Relaxed structures from a DFT study of the aqueous cleavage of the Ge-H bond of Ge(SiH3)3-H (a cluster model of SiGe) by OH⁻; 3 further explicit waters

They can include metastable forms and fragments. Learned potentials proposed many of the starting structures.

The reactants' complex (1 Ge, 17 H, 4 O and 3 Si atoms, charge -1, singlet), relaxed in B3LYP-D4 in a continuum of water:
25
pbc="F F F"
Si 0.121 -2.197 0.894
Ge -1.183 -0.203 0.699
Si -3.136 -0.399 2.065
Si -1.835 0.155 -1.573
H -0.368 1.009 1.203
O 2.711 1.021 -0.812
O 0.794 2.786 -1.013
O 2.295 -0.788 -2.644
O 2.611 0.448 1.735
H -0.727 -3.359 0.515
H 1.303 -2.166 -0.002
H 0.578 -2.392 2.295
H -3.979 0.822 1.966
H -3.946 -1.565 1.623
H -2.764 -0.598 3.491
H -2.828 -0.882 -1.96
H -2.464 1.491 -1.74
H -0.675 0.053 -2.494
H 3.545 1.477 -0.994
H 1.543 2.102 -0.933
H 0.223 2.608 -0.252
H 2.458 -0.078 -1.932
H 1.36 -0.695 -2.876
H 2.653 0.67 0.743
H 1.708 0.682 1.997

The products' complex (1 Ge, 17 H, 4 O and 3 Si atoms, charge -1, singlet), relaxed in B3LYP-D4 in a continuum of water:
25
pbc="F F F"
Si 2.309 -0.866 -0.948
Ge 0.589 0.505 0.031
Si 0.835 0.516 2.426
Si 0.821 2.756 -0.794
H -0.435 -3.003 1.243
O -2.535 -0.745 1.627
O -2.543 1.514 -1.742
O -1.023 -0.132 -0.41
O -0.966 -2.359 -1.765
H 3.652 -0.321 -0.602
H 2.241 -2.267 -0.452
H 2.195 -0.892 -2.431
H -0.213 1.354 3.068
H 0.743 -0.857 2.991
H 2.163 1.078 2.8
H -0.187 3.664 -0.182
H 0.653 2.807 -2.271
H 2.173 3.287 -0.467
H -2.795 0.097 2.029
H -2.143 1.598 -2.619
H -1.935 0.875 -1.24
H -1.946 -0.487 0.844
H 0.046 -3.591 1.213
H -0.981 -1.496 -1.231
H -0.717 -3.035 -1.119

The products' complex (1 Ge, 17 H, 4 O and 3 Si atoms, charge -1, singlet), relaxed in B3LYP-D4 in a continuum of water:
25
pbc="F F F"
Si 2.317 -0.878 -0.931
Ge 0.59 0.482 0.054
Si 0.85 0.523 2.447
Si 0.797 2.728 -0.793
H -0.307 -2.892 1.053
O -2.54 -0.714 1.677
O -2.54 1.463 -1.719
O -1.02 -0.172 -0.371
O -0.968 -2.306 -1.865
H 3.656 -0.336 -0.571
H 2.247 -2.284 -0.454
H 2.21 -0.886 -2.416
H -0.187 1.381 3.082
H 0.747 -0.84 3.033
H 2.185 1.078 2.805
H -0.211 3.634 -0.179
H 0.614 2.764 -2.269
H 2.149 3.271 -0.485
H -2.813 0.144 2.032
H -2.12 1.567 -2.585
H -1.933 0.83 -1.211
H -1.946 -0.487 0.886
H -0.104 -3.571 1.328
H -0.98 -1.48 -1.276
H -0.696 -3.02 -1.272
